Relaxed crystal structures

Zr6O2N (P-31m), relaxed in r2SCAN:
{"group": "P-31m", "cell": {"a": 5.698, "c": 5.186}, "sites": [["Zr", "6k", 0.3292, 0, 0.2515], ["O", "2c", "1/3", "2/3", 0], ["N", "1a", 0, 0, 0]]}
